Relaxed surfaces of Ta7WSi16 (F222)

Miller indices refer to the conventional cell with roughly a = 8.3 Å, b = 4.8 Å, c = 34.8 Å. A slab's termination, or an adsorbate's site, needn't be the most stable one. Unless it was free, the lattice is the bulk crystal's, which may come from another functional.

A (113) slab (48 Si, 21 Ta and 3 W atoms), relaxed in r2SCAN with the first 27 atoms held:
72
Lattice="4.7739 0 0 -1.2337 18.4844 0 0 0 26.7536" pbc="T T F"
Si 2.319 1.158 11.332
Ta 3.594 3.424 11.441
Si 2.333 5.708 11.54
Si -0.08 14.833 11.783
Ta 1.18 17.108 11.924
Si 0.058 7.741 12.274
Si 1.215 9.997 12.381
Ta 0 12.307 12.406
Ta 0.027 0.662 12.647
Si 1.215 2.988 12.673
Si 0.08 5.26 12.803
Ta 2.387 14.381 13.141
Si -1.11 16.632 13.265
Si 2.355 7.301 13.514
Ta 3.594 9.57 13.621
Si 2.339 11.836 13.73
Si 2.509 0.219 13.98
Si 3.612 2.486 14.091
Ta 2.414 4.784 14.108
Si 0.08 13.876 14.481
Si 1.11 16.207 14.464
W 0.027 6.833 14.835
Si 1.198 9.121 14.852
Si 0.075 11.399 14.963
Si 3.499 18.266 15.214
Ta 1.234 2.047 15.323
Si -0.027 4.331 15.422
Si 0.127 2.538 7.71
Si 2.481 16.212 7.817
Ta 0.034 0.022 8.13
Si 2.539 8.931 8.516
Si 3.57 11.425 8.495
Ta 2.373 13.779 8.634
Ta 2.504 2.078 8.802
Si 3.615 4.386 8.81
Si 2.147 6.66 8.966
Si 1.243 18.011 9.128
Ta -0.005 15.751 9.281
Si -0.008 8.618 9.51
Ta 1.206 10.918 9.722
Si -0.04 13.23 9.717
Si 0.131 1.625 10.099
Si 1.204 3.891 10.149
Ta -0.028 6.172 10.267
Si 2.452 15.285 10.619
Si 3.455 17.6 10.555
Si 3.615 10.474 10.876
W 2.424 8.213 11.069
Si 2.458 12.774 11.067
Si 2.28 13.499 15.773
Ta 3.606 15.755 15.81
Si 2.502 6.373 16.155
Ta 2.418 10.915 16.229
Si 3.675 8.623 16.354
Si 3.617 1.625 16.489
Ta 1.222 17.769 16.545
Si 2.492 3.871 16.616
Ta -0.065 13.012 17.003
Si 1.215 15.293 17.396
Si 0.052 5.908 17.545
Ta 1.284 8.212 17.528
Si 0.017 10.49 17.688
Si 1.252 1.078 18.016
Ta -0.039 3.387 17.985
Si 3.584 17.274 17.952
Si 2.143 12.492 18.329
Si 3.405 14.88 18.386
W 2.48 5.383 18.497
Si 3.618 7.645 18.74
Si 2.661 10.237 18.827
Ta 3.627 0.849 18.96
Si 2.467 3.057 19.4

A (010) slab (80 Si, 35 Ta and 5 W atoms), relaxed in r2SCAN with the first 48 atoms held:
120
Lattice="8.2842 0 0 4.1421 17.4214 0 0 0 25.6527" pbc="T T F"
Ta 2.071 2.163 11.067
Si 4.923 2.191 11.052
Si 7.503 2.191 11.082
W 2.071 8.711 11.067
Si 4.889 8.711 11.067
Si 7.537 8.711 11.067
Si 4.923 15.23 11.082
Si 7.503 15.23 11.052
Ta 10.355 15.258 11.067
Si 6.87 4.365 12.197
Si 5.569 6.549 12.208
Si 6.857 10.873 12.208
Si 5.556 13.057 12.197
Ta 0 0 12.254
Si 2.863 0 12.254
Si 5.422 0 12.254
Si 1.414 4.365 12.311
Ta 4.142 4.363 12.254
Si 2.715 6.549 12.299
Ta 8.284 6.537 12.254
Ta 4.142 10.885 12.254
Si 9.711 10.873 12.299
Ta 8.284 13.058 12.254
Si 11.012 13.057 12.311
Si 0.781 2.191 13.425
Ta 6.213 2.163 13.441
Si 3.395 8.711 13.441
W 6.213 8.711 13.441
Si 9.032 8.711 13.441
Si 11.645 15.23 13.425
Ta 6.213 15.258 13.441
Si 3.361 2.191 13.456
Si 9.065 15.23 13.456
Si 1.28 0 14.627
Ta 4.142 0 14.627
Si 7.005 0 14.627
Si 2.728 4.365 14.571
Ta 8.284 4.363 14.627
Ta 4.142 6.537 14.627
Si 9.711 6.549 14.582
Si 2.715 10.873 14.582
Ta 8.284 10.885 14.627
Ta 4.142 13.058 14.627
Si 9.698 13.057 14.571
Si 5.556 4.365 14.684
Si 6.857 6.549 14.673
Si 5.569 10.873 14.673
Si 6.87 13.057 14.684
Si 5.425 0.004 7.417
Si 7.001 17.417 7.417
Si 1.51 4.357 7.541
Si 6.887 4.394 7.472
Si 5.596 6.558 7.501
Si 6.83 10.864 7.501
Si 5.54 13.028 7.472
Si 10.916 13.064 7.541
Ta 0 0 7.603
Si 2.671 6.558 7.557
Si 9.755 10.863 7.557
Ta 4.184 4.446 7.68
Ta 8.294 6.479 7.682
Ta 4.132 10.943 7.682
Ta 8.242 12.976 7.68
Si 3.474 2.091 8.52
Si 0.674 2.228 8.531
Si 11.752 15.194 8.531
Si 8.952 15.33 8.52
Si 3.513 8.662 8.62
Si 8.913 8.759 8.62
Ta 6.205 2.193 8.703
Ta 6.221 15.229 8.703
W 6.213 8.711 8.778
Si 1.287 0.024 9.827
Si 2.72 4.331 9.81
Si 9.747 6.556 9.824
Si 2.679 10.865 9.824
Si 9.706 13.091 9.81
Si 11.14 17.397 9.827
Ta 4.142 0 9.89
Ta 8.295 4.376 9.875
Ta 4.157 6.507 9.888
Ta 8.269 10.914 9.888
Ta 4.132 13.045 9.875
Si 5.569 4.359 9.956
Si 6.861 6.533 9.959
Si 5.565 10.888 9.959
Si 6.857 13.062 9.956
Si 4.941 2.142 15.838
Ta 2.071 2.21 15.824
W 2.071 8.711 15.773
Si 4.911 8.666 15.799
Si 7.516 8.755 15.799
Ta 10.355 15.211 15.824
Si 7.485 15.279 15.838
Si 7.53 2.206 15.862
Si 4.897 15.215 15.862
Ta 4.128 4.309 16.903
Ta 8.253 6.609 16.911
Ta 4.174 10.812 16.911
Ta 8.298 13.113 16.903
Ta 0 0 16.987
Si 6.824 4.376 17.021
Si 5.602 13.045 17.021
Si 1.366 4.39 17.148
Si 5.571 6.509 17.053
Si 2.719 6.553 17.132
Si 6.856 10.913 17.053
Si 9.707 10.868 17.132
Si 11.06 13.031 17.148
Si 2.773 0.092 17.175
Si 9.653 17.33 17.175
W 6.213 8.711 17.917
Ta 6.266 2.125 18.085
Ta 6.16 15.297 18.085
Si 3.393 8.621 18.204
Si 9.034 8.8 18.204
Si 0.795 2.237 18.265
Si 3.383 2.187 18.302
Si 9.044 15.235 18.302
Si 11.631 15.184 18.265

A (001) slab (16 Si, 7 Ta and 1 W atoms), relaxed in RPBE with the first 12 atoms held:
24
Lattice="4.7988 0 0 -2.3994 4.1864 0 0 0 30.3162" pbc="T T F"
Ta 0 0 11.842
Si 2.346 1.426 11.84
Si 0.054 2.76 11.84
Si 1.216 0.787 14.037
Si 1.183 3.4 14.037
Ta -1.2 2.093 14.064
Ta 2.399 0 16.25
Si 0 1.296 16.25
Si 2.399 2.891 16.25
Ta 1.2 2.093 18.436
Si 3.583 0.787 18.463
Si -1.183 3.4 18.463
Si 1.228 0.636 7.326
Si 1.172 3.55 7.326
W -1.2 2.093 7.616
Si 0.088 1.432 9.599
Si 2.312 2.755 9.599
Ta 2.399 0 9.664
Ta 0 0 20.625
Si 2.465 1.439 20.687
Si -0.066 2.747 20.687
Ta 2.399 0 22.784
Si 0.048 1.364 22.961
Si 2.351 2.822 22.961

A (001) slab with H added as an adsorbate (1 H, 48 Si, 21 Ta and 3 W atoms), relaxed in RPBE with the first 54 atoms held:
73
Lattice="-7.1982 4.1864 0 -7.1982 -4.1864 0 0 0 30.3162" pbc="T T F"
Si -7.15 -2.822 6.105
Si -9.646 -1.364 6.105
Si -4.847 -1.364 6.105
Si -9.549 1.364 6.105
Si -4.751 1.364 6.105
Si -7.247 2.822 6.105
Ta -11.997 0 6.282
Ta -7.198 0 6.282
Ta -2.399 0 6.282
Si -9.532 -2.747 8.379
Si -4.733 -2.747 8.379
Si -7.264 -1.439 8.379
Ta -9.598 0 8.441
Ta -4.799 0 8.441
Ta 0 0 8.441
Si -7.132 1.439 8.379
Si -9.664 2.747 8.379
Si -4.865 2.747 8.379
Si -8.414 -3.4 10.603
Ta -5.999 -2.093 10.63
Si -8.382 -0.787 10.603
Si -3.583 -0.787 10.603
Si -10.814 0.787 10.603
Si -6.015 0.787 10.603
Ta -8.398 2.093 10.63
Ta -3.599 2.093 10.63
Si -5.982 3.4 10.603
Si -7.198 -2.891 12.816
Si -9.598 -1.296 12.816
Si -4.799 -1.296 12.816
Ta -11.997 0 12.816
Ta -7.198 0 12.816
Ta -2.399 0 12.816
Si -9.598 1.296 12.816
Si -4.799 1.296 12.816
Si -7.198 2.891 12.816
Si -5.982 -3.4 15.029
Ta -8.398 -2.093 15.002
Ta -3.599 -2.093 15.002
Si -10.814 -0.787 15.029
Si -6.015 -0.787 15.029
Si -8.382 0.787 15.029
Si -3.583 0.787 15.029
Ta -5.999 2.093 15.002
Si -8.414 3.4 15.029
Si -4.853 -2.76 17.226
Si -7.144 -1.426 17.226
Ta -9.598 0 17.224
Ta -4.799 0 17.224
Ta 0 0 17.224
Si -7.252 1.426 17.226
Si -2.453 1.426 17.226
Si -9.544 2.76 17.226
Si -4.745 2.76 17.226
Ta -11.988 -0.006 19.392
Ta -7.194 0.002 19.392
Ta -2.389 0.006 19.443
Si -4.721 1.435 19.447
Si -7.274 2.749 19.429
Si -7.095 -2.758 19.481
Si -9.679 -1.435 19.468
Si -4.88 -1.428 19.467
Si -9.503 1.432 19.46
W -6.029 2.103 21.439
W -8.392 -2.087 21.472
W -10.788 2.088 21.456
Si -10.813 -0.671 21.736
Si -6.059 -0.703 21.743
Si -13.095 0.644 21.733
Si -8.401 0.616 21.718
Si -3.747 0.637 21.691
Si -8.42 3.386 21.749
H -1.366 0.644 22.711

A (001) slab with H added as an adsorbate (1 H, 48 Si, 21 Ta and 3 W atoms), relaxed in RPBE with the first 54 atoms held:
73
Lattice="-7.1982 4.1864 0 -7.1982 -4.1864 0 0 0 30.3162" pbc="T T F"
Si -7.15 -2.822 6.105
Si -9.646 -1.364 6.105
Si -4.847 -1.364 6.105
Si -9.549 1.364 6.105
Si -4.751 1.364 6.105
Si -7.247 2.822 6.105
Ta -11.997 0 6.282
Ta -7.198 0 6.282
Ta -2.399 0 6.282
Si -9.532 -2.747 8.379
Si -4.733 -2.747 8.379
Si -7.264 -1.439 8.379
Ta -9.598 0 8.441
Ta -4.799 0 8.441
Ta 0 0 8.441
Si -7.132 1.439 8.379
Si -9.664 2.747 8.379
Si -4.865 2.747 8.379
Si -8.414 -3.4 10.603
Ta -5.999 -2.093 10.63
Si -8.382 -0.787 10.603
Si -3.583 -0.787 10.603
Si -10.814 0.787 10.603
Si -6.015 0.787 10.603
Ta -8.398 2.093 10.63
Ta -3.599 2.093 10.63
Si -5.982 3.4 10.603
Si -7.198 -2.891 12.816
Si -9.598 -1.296 12.816
Si -4.799 -1.296 12.816
Ta -11.997 0 12.816
Ta -7.198 0 12.816
Ta -2.399 0 12.816
Si -9.598 1.296 12.816
Si -4.799 1.296 12.816
Si -7.198 2.891 12.816
Si -5.982 -3.4 15.029
Ta -8.398 -2.093 15.002
Ta -3.599 -2.093 15.002
Si -10.814 -0.787 15.029
Si -6.015 -0.787 15.029
Si -8.382 0.787 15.029
Si -3.583 0.787 15.029
Ta -5.999 2.093 15.002
Si -8.414 3.4 15.029
Si -4.853 -2.76 17.226
Si -7.144 -1.426 17.226
Ta -9.598 0 17.224
Ta -4.799 0 17.224
Ta 0 0 17.224
Si -7.252 1.426 17.226
Si -2.453 1.426 17.226
Si -9.544 2.76 17.226
Si -4.745 2.76 17.226
Ta -11.988 0.012 19.4
Ta -7.198 0 19.394
Ta -2.408 -0.012 19.4
Si -7.105 -2.75 19.463
Si -9.683 -1.433 19.467
Si -4.859 -1.438 19.489
Si -9.537 1.437 19.49
Si -4.713 1.432 19.468
Si -7.292 2.749 19.464
W -8.396 -2.103 21.45
W -6.001 2.103 21.45
W -10.796 2.092 21.579
Si -10.84 -0.675 21.735
Si -6.029 -0.626 21.739
Si -1.195 -0.619 21.731
Si -13.204 0.618 21.73
Si -8.369 0.627 21.738
Si -3.555 0.676 21.735
H -10.789 2.076 23.329

A (001) slab with H added as an adsorbate (1 H, 48 Si, 21 Ta and 3 W atoms), relaxed in RPBE with the first 54 atoms held:
73
Lattice="-7.1982 4.1864 0 -7.1982 -4.1864 0 0 0 30.3162" pbc="T T F"
Si -10.826 -0.636 6.076
Si -6.027 -0.636 6.076
Si -1.228 -0.636 6.076
Si -13.169 0.636 6.076
Si -8.37 0.636 6.076
Si -3.571 0.636 6.076
W -8.398 -2.093 6.366
W -3.599 -2.093 6.366
W -5.999 2.093 6.366
Si -7.11 -2.755 8.349
Si -9.685 -1.432 8.349
Si -4.887 -1.432 8.349
Si -9.51 1.432 8.349
Si -4.711 1.432 8.349
Si -7.286 2.755 8.349
Ta -11.997 0 8.414
Ta -7.198 0 8.414
Ta -2.399 0 8.414
Si -4.853 -2.76 10.59
Si -7.144 -1.426 10.59
Ta -9.598 0 10.592
Ta -4.799 0 10.592
Ta 0 0 10.592
Si -7.252 1.426 10.59
Si -2.453 1.426 10.59
Si -9.544 2.76 10.59
Si -4.745 2.76 10.59
Si -5.982 -3.4 12.787
Ta -8.398 -2.093 12.814
Ta -3.599 -2.093 12.814
Si -10.814 -0.787 12.787
Si -6.015 -0.787 12.787
Si -8.382 0.787 12.787
Si -3.583 0.787 12.787
Ta -5.999 2.093 12.814
Si -8.414 3.4 12.787
Si -7.198 -2.891 15
Si -9.598 -1.296 15
Si -4.799 -1.296 15
Ta -11.997 0 15
Ta -7.198 0 15
Ta -2.399 0 15
Si -9.598 1.296 15
Si -4.799 1.296 15
Si -7.198 2.891 15
Si -8.414 -3.4 17.213
Ta -5.999 -2.093 17.186
Si -8.382 -0.787 17.213
Si -3.583 -0.787 17.213
Si -10.814 0.787 17.213
Si -6.015 0.787 17.213
Ta -8.398 2.093 17.186
Ta -3.599 2.093 17.186
Si -5.982 3.4 17.213
Ta -9.597 -0.013 19.349
Si -9.532 -2.743 19.431
Si -7.245 -1.43 19.407
Ta -14.392 0.001 19.409
Ta -4.803 -0.004 19.39
Si -7.142 1.441 19.417
Si -4.868 2.759 19.405
Si -4.724 -2.739 19.454
Si -9.671 2.734 19.463
Ta -11.986 -0.034 21.531
Ta -7.227 -0.008 21.504
Ta -2.395 0.033 21.542
Si -7.26 -2.775 21.708
Si -9.592 -1.358 21.682
Si -9.64 1.265 21.74
Si -4.792 1.535 21.672
Si -7.427 2.693 21.68
Si -4.807 -0.828 22.031
H -6.118 -3.434 22.748

A (001) slab (48 Si, 21 Ta and 3 W atoms), relaxed in RPBE with the first 54 atoms held:
72
Lattice="-7.1982 4.1864 0 -7.1982 -4.1864 0 0 0 30.3162" pbc="T T F"
Si -10.826 -0.636 6.076
Si -6.027 -0.636 6.076
Si -1.228 -0.636 6.076
Si -13.169 0.636 6.076
Si -8.37 0.636 6.076
Si -3.571 0.636 6.076
W -8.398 -2.093 6.366
W -3.599 -2.093 6.366
W -5.999 2.093 6.366
Si -7.11 -2.755 8.349
Si -9.685 -1.432 8.349
Si -4.887 -1.432 8.349
Si -9.51 1.432 8.349
Si -4.711 1.432 8.349
Si -7.286 2.755 8.349
Ta -11.997 0 8.414
Ta -7.198 0 8.414
Ta -2.399 0 8.414
Si -4.853 -2.76 10.59
Si -7.144 -1.426 10.59
Ta -9.598 0 10.592
Ta -4.799 0 10.592
Ta 0 0 10.592
Si -7.252 1.426 10.59
Si -2.453 1.426 10.59
Si -9.544 2.76 10.59
Si -4.745 2.76 10.59
Si -5.982 -3.4 12.787
Ta -8.398 -2.093 12.814
Ta -3.599 -2.093 12.814
Si -10.814 -0.787 12.787
Si -6.015 -0.787 12.787
Si -8.382 0.787 12.787
Si -3.583 0.787 12.787
Ta -5.999 2.093 12.814
Si -8.414 3.4 12.787
Si -7.198 -2.891 15
Si -9.598 -1.296 15
Si -4.799 -1.296 15
Ta -11.997 0 15
Ta -7.198 0 15
Ta -2.399 0 15
Si -9.598 1.296 15
Si -4.799 1.296 15
Si -7.198 2.891 15
Si -8.414 -3.4 17.213
Ta -5.999 -2.093 17.186
Si -8.382 -0.787 17.213
Si -3.583 -0.787 17.213
Si -10.814 0.787 17.213
Si -6.015 0.787 17.213
Ta -8.398 2.093 17.186
Ta -3.599 2.093 17.186
Si -5.982 3.4 17.213
Si -9.53 -2.746 19.418
Si -7.245 -1.45 19.443
Ta -9.586 -0.005 19.364
Ta -4.801 0.004 19.391
Si -7.133 1.449 19.409
Si -4.863 2.77 19.416
Ta -7.201 4.182 19.376
Si -4.729 -2.746 19.459
Si -9.675 2.735 19.459
Ta -7.22 0.037 21.506
Ta -2.401 0.038 21.531
Ta -11.977 -0.027 21.551
Si -7.102 -2.83 21.722
Si -9.496 -1.404 21.686
Si -4.763 1.529 21.675
Si -7.433 2.733 21.667
Si -9.635 1.262 21.759
Si -4.811 -0.905 21.981

A (001) slab with N added as an adsorbate (1 N, 48 Si, 21 Ta and 3 W atoms), relaxed in RPBE with the first 54 atoms held:
73
Lattice="-7.1982 4.1864 0 -7.1982 -4.1864 0 0 0 30.3162" pbc="T T F"
Si -7.15 -2.822 6.105
Si -9.646 -1.364 6.105
Si -4.847 -1.364 6.105
Si -9.549 1.364 6.105
Si -4.751 1.364 6.105
Si -7.247 2.822 6.105
Ta -11.997 0 6.282
Ta -7.198 0 6.282
Ta -2.399 0 6.282
Si -9.532 -2.747 8.379
Si -4.733 -2.747 8.379
Si -7.264 -1.439 8.379
Ta -9.598 0 8.441
Ta -4.799 0 8.441
Ta 0 0 8.441
Si -7.132 1.439 8.379
Si -9.664 2.747 8.379
Si -4.865 2.747 8.379
Si -8.414 -3.4 10.603
Ta -5.999 -2.093 10.63
Si -8.382 -0.787 10.603
Si -3.583 -0.787 10.603
Si -10.814 0.787 10.603
Si -6.015 0.787 10.603
Ta -8.398 2.093 10.63
Ta -3.599 2.093 10.63
Si -5.982 3.4 10.603
Si -7.198 -2.891 12.816
Si -9.598 -1.296 12.816
Si -4.799 -1.296 12.816
Ta -11.997 0 12.816
Ta -7.198 0 12.816
Ta -2.399 0 12.816
Si -9.598 1.296 12.816
Si -4.799 1.296 12.816
Si -7.198 2.891 12.816
Si -5.982 -3.4 15.029
Ta -8.398 -2.093 15.002
Ta -3.599 -2.093 15.002
Si -10.814 -0.787 15.029
Si -6.015 -0.787 15.029
Si -8.382 0.787 15.029
Si -3.583 0.787 15.029
Ta -5.999 2.093 15.002
Si -8.414 3.4 15.029
Si -4.853 -2.76 17.226
Si -7.144 -1.426 17.226
Ta -9.598 0 17.224
Ta -4.799 0 17.224
Ta 0 0 17.224
Si -7.252 1.426 17.226
Si -2.453 1.426 17.226
Si -9.544 2.76 17.226
Si -4.745 2.76 17.226
Si -9.675 -1.428 19.431
Ta -12.02 -0.009 19.436
Ta -7.21 0.001 19.376
Ta -2.382 0.009 19.448
Si -4.684 1.421 19.417
Si -7.108 -2.724 19.45
Si -4.887 -1.429 19.489
Si -9.518 1.44 19.473
Si -7.27 2.754 19.452
W -5.953 2.01 21.404
W -8.341 -2.022 21.493
W -10.83 2.026 21.497
Si -10.702 -0.701 21.718
Si -6.034 -0.707 21.714
Si -3.758 0.533 21.683
Si -8.333 0.653 21.723
Si -8.338 3.329 21.759
Si -13.002 0.438 21.998
N -7.593 -3.544 22.55

A (001) slab with N added as an adsorbate (1 N, 48 Si, 21 Ta and 3 W atoms), relaxed in RPBE with the first 54 atoms held:
73
Lattice="-7.1982 4.1864 0 -7.1982 -4.1864 0 0 0 30.3162" pbc="T T F"
Si -10.826 -0.636 6.076
Si -6.027 -0.636 6.076
Si -1.228 -0.636 6.076
Si -13.169 0.636 6.076
Si -8.37 0.636 6.076
Si -3.571 0.636 6.076
W -8.398 -2.093 6.366
W -3.599 -2.093 6.366
W -5.999 2.093 6.366
Si -7.11 -2.755 8.349
Si -9.685 -1.432 8.349
Si -4.887 -1.432 8.349
Si -9.51 1.432 8.349
Si -4.711 1.432 8.349
Si -7.286 2.755 8.349
Ta -11.997 0 8.414
Ta -7.198 0 8.414
Ta -2.399 0 8.414
Si -4.853 -2.76 10.59
Si -7.144 -1.426 10.59
Ta -9.598 0 10.592
Ta -4.799 0 10.592
Ta 0 0 10.592
Si -7.252 1.426 10.59
Si -2.453 1.426 10.59
Si -9.544 2.76 10.59
Si -4.745 2.76 10.59
Si -5.982 -3.4 12.787
Ta -8.398 -2.093 12.814
Ta -3.599 -2.093 12.814
Si -10.814 -0.787 12.787
Si -6.015 -0.787 12.787
Si -8.382 0.787 12.787
Si -3.583 0.787 12.787
Ta -5.999 2.093 12.814
Si -8.414 3.4 12.787
Si -7.198 -2.891 15
Si -9.598 -1.296 15
Si -4.799 -1.296 15
Ta -11.997 0 15
Ta -7.198 0 15
Ta -2.399 0 15
Si -9.598 1.296 15
Si -4.799 1.296 15
Si -7.198 2.891 15
Si -8.414 -3.4 17.213
Ta -5.999 -2.093 17.186
Si -8.382 -0.787 17.213
Si -3.583 -0.787 17.213
Si -10.814 0.787 17.213
Si -6.015 0.787 17.213
Ta -8.398 2.093 17.186
Ta -3.599 2.093 17.186
Si -5.982 3.4 17.213
Ta -7.195 -4.183 19.371
Si -4.745 -2.751 19.414
Si -7.277 -1.447 19.44
Ta -9.607 -0.001 19.381
Ta -4.786 0.008 19.377
Si -7.118 1.451 19.44
Si -9.646 2.756 19.408
Si -9.537 -2.74 19.451
Si -4.858 2.743 19.452
Ta -2.429 -0.059 21.527
Ta -7.206 -0.002 21.538
Ta -11.99 0.05 21.527
Si -7.212 -2.841 21.722
Si -5.029 -1.38 21.665
Si -9.379 1.375 21.674
Si -7.197 2.834 21.712
Si -9.578 -1.395 21.763
Si -4.838 1.392 21.76
N -3.583 -2.05 22.446

A (001) slab with N added as an adsorbate (1 N, 48 Si, 21 Ta and 3 W atoms), relaxed in RPBE with the first 54 atoms held:
73
Lattice="-7.1982 4.1864 0 -7.1982 -4.1864 0 0 0 30.3162" pbc="T T F"
Si -7.15 -2.822 6.105
Si -9.646 -1.364 6.105
Si -4.847 -1.364 6.105
Si -9.549 1.364 6.105
Si -4.751 1.364 6.105
Si -7.247 2.822 6.105
Ta -11.997 0 6.282
Ta -7.198 0 6.282
Ta -2.399 0 6.282
Si -9.532 -2.747 8.379
Si -4.733 -2.747 8.379
Si -7.264 -1.439 8.379
Ta -9.598 0 8.441
Ta -4.799 0 8.441
Ta 0 0 8.441
Si -7.132 1.439 8.379
Si -9.664 2.747 8.379
Si -4.865 2.747 8.379
Si -8.414 -3.4 10.603
Ta -5.999 -2.093 10.63
Si -8.382 -0.787 10.603
Si -3.583 -0.787 10.603
Si -10.814 0.787 10.603
Si -6.015 0.787 10.603
Ta -8.398 2.093 10.63
Ta -3.599 2.093 10.63
Si -5.982 3.4 10.603
Si -7.198 -2.891 12.816
Si -9.598 -1.296 12.816
Si -4.799 -1.296 12.816
Ta -11.997 0 12.816
Ta -7.198 0 12.816
Ta -2.399 0 12.816
Si -9.598 1.296 12.816
Si -4.799 1.296 12.816
Si -7.198 2.891 12.816
Si -5.982 -3.4 15.029
Ta -8.398 -2.093 15.002
Ta -3.599 -2.093 15.002
Si -10.814 -0.787 15.029
Si -6.015 -0.787 15.029
Si -8.382 0.787 15.029
Si -3.583 0.787 15.029
Ta -5.999 2.093 15.002
Si -8.414 3.4 15.029
Si -4.853 -2.76 17.226
Si -7.144 -1.426 17.226
Ta -9.598 0 17.224
Ta -4.799 0 17.224
Ta 0 0 17.224
Si -7.252 1.426 17.226
Si -2.453 1.426 17.226
Si -9.544 2.76 17.226
Si -4.745 2.76 17.226
Si -7.116 -2.759 19.424
Si -9.713 -1.428 19.429
Ta -11.987 0.026 19.392
Ta -2.429 -0.014 19.397
Si -4.898 -1.418 19.451
Ta -7.21 0.004 19.501
Si -9.498 1.433 19.47
Si -4.721 1.428 19.466
Si -7.305 2.771 19.465
W -8.503 -2.275 21.391
W -10.834 2.067 21.454
W -5.945 2.25 21.464
Si -10.872 -0.794 21.704
Si -1.246 -0.724 21.734
Si -13.302 0.594 21.694
Si -3.643 0.634 21.723
Si -6.15 -1.095 21.788
Si -8.697 0.348 21.77
N -6.887 0.57 22.072

A (001) slab with N added as an adsorbate (1 N, 48 Si, 21 Ta and 3 W atoms), relaxed in RPBE with the first 54 atoms held:
73
Lattice="-7.1982 4.1864 0 -7.1982 -4.1864 0 0 0 30.3162" pbc="T T F"
Si -10.826 -0.636 6.076
Si -6.027 -0.636 6.076
Si -1.228 -0.636 6.076
Si -13.169 0.636 6.076
Si -8.37 0.636 6.076
Si -3.571 0.636 6.076
W -8.398 -2.093 6.366
W -3.599 -2.093 6.366
W -5.999 2.093 6.366
Si -7.11 -2.755 8.349
Si -9.685 -1.432 8.349
Si -4.887 -1.432 8.349
Si -9.51 1.432 8.349
Si -4.711 1.432 8.349
Si -7.286 2.755 8.349
Ta -11.997 0 8.414
Ta -7.198 0 8.414
Ta -2.399 0 8.414
Si -4.853 -2.76 10.59
Si -7.144 -1.426 10.59
Ta -9.598 0 10.592
Ta -4.799 0 10.592
Ta 0 0 10.592
Si -7.252 1.426 10.59
Si -2.453 1.426 10.59
Si -9.544 2.76 10.59
Si -4.745 2.76 10.59
Si -5.982 -3.4 12.787
Ta -8.398 -2.093 12.814
Ta -3.599 -2.093 12.814
Si -10.814 -0.787 12.787
Si -6.015 -0.787 12.787
Si -8.382 0.787 12.787
Si -3.583 0.787 12.787
Ta -5.999 2.093 12.814
Si -8.414 3.4 12.787
Si -7.198 -2.891 15
Si -9.598 -1.296 15
Si -4.799 -1.296 15
Ta -11.997 0 15
Ta -7.198 0 15
Ta -2.399 0 15
Si -9.598 1.296 15
Si -4.799 1.296 15
Si -7.198 2.891 15
Si -8.414 -3.4 17.213
Ta -5.999 -2.093 17.186
Si -8.382 -0.787 17.213
Si -3.583 -0.787 17.213
Si -10.814 0.787 17.213
Si -6.015 0.787 17.213
Ta -8.398 2.093 17.186
Ta -3.599 2.093 17.186
Si -5.982 3.4 17.213
Si -9.547 -2.746 19.439
Si -4.721 -2.743 19.415
Si -7.266 -1.438 19.427
Ta -14.37 0.009 19.381
Ta -9.594 0.003 19.37
Ta -4.816 -0.007 19.384
Si -7.13 1.447 19.445
Si -9.649 2.755 19.439
Si -4.863 2.743 19.45
Ta -7.218 -0.018 21.529
Ta -12.034 0.061 21.533
Ta -2.417 0.01 21.553
Si -7.394 -2.81 21.663
Si -4.63 -1.359 21.679
Si -9.653 -1.331 21.72
Si -9.572 1.359 21.701
Si -4.745 1.415 21.743
Si -7.303 2.787 21.741
N -5.946 -2.219 22.506

A (001) slab (48 Si, 21 Ta and 3 W atoms), relaxed in RPBE with the first 54 atoms held:
72
Lattice="-7.1982 4.1864 0 -7.1982 -4.1864 0 0 0 30.3162" pbc="T T F"
Si -10.826 -0.636 6.076
Si -6.027 -0.636 6.076
Si -1.228 -0.636 6.076
Si -13.169 0.636 6.076
Si -8.37 0.636 6.076
Si -3.571 0.636 6.076
W -8.398 -2.093 6.366
W -3.599 -2.093 6.366
W -5.999 2.093 6.366
Si -7.11 -2.755 8.349
Si -9.685 -1.432 8.349
Si -4.887 -1.432 8.349
Si -9.51 1.432 8.349
Si -4.711 1.432 8.349
Si -7.286 2.755 8.349
Ta -11.997 0 8.414
Ta -7.198 0 8.414
Ta -2.399 0 8.414
Si -4.853 -2.76 10.59
Si -7.144 -1.426 10.59
Ta -9.598 0 10.592
Ta -4.799 0 10.592
Ta 0 0 10.592
Si -7.252 1.426 10.59
Si -2.453 1.426 10.59
Si -9.544 2.76 10.59
Si -4.745 2.76 10.59
Si -5.982 -3.4 12.787
Ta -8.398 -2.093 12.814
Ta -3.599 -2.093 12.814
Si -10.814 -0.787 12.787
Si -6.015 -0.787 12.787
Si -8.382 0.787 12.787
Si -3.583 0.787 12.787
Ta -5.999 2.093 12.814
Si -8.414 3.4 12.787
Si -7.198 -2.891 15
Si -9.598 -1.296 15
Si -4.799 -1.296 15
Ta -11.997 0 15
Ta -7.198 0 15
Ta -2.399 0 15
Si -9.598 1.296 15
Si -4.799 1.296 15
Si -7.198 2.891 15
Si -8.414 -3.4 17.213
Ta -5.999 -2.093 17.186
Si -8.382 -0.787 17.213
Si -3.583 -0.787 17.213
Si -10.814 0.787 17.213
Si -6.015 0.787 17.213
Ta -8.398 2.093 17.186
Ta -3.599 2.093 17.186
Si -5.982 3.4 17.213
Ta -7.195 -4.185 19.376
Si -9.526 -2.743 19.434
Si -4.731 -2.746 19.44
Si -7.264 -1.441 19.443
Ta -9.597 0 19.379
Ta -4.799 -0.001 19.376
Si -7.129 1.44 19.435
Si -9.666 2.745 19.433
Si -4.864 2.745 19.435
Ta -11.992 -0.006 21.531
Ta -7.205 0.007 21.534
Ta -2.4 0 21.525
Si -7.152 -2.831 21.717
Si -9.638 -1.368 21.713
Si -4.851 -1.362 21.713
Si -9.559 1.371 21.712
Si -4.729 1.379 21.706
Si -7.269 2.808 21.704
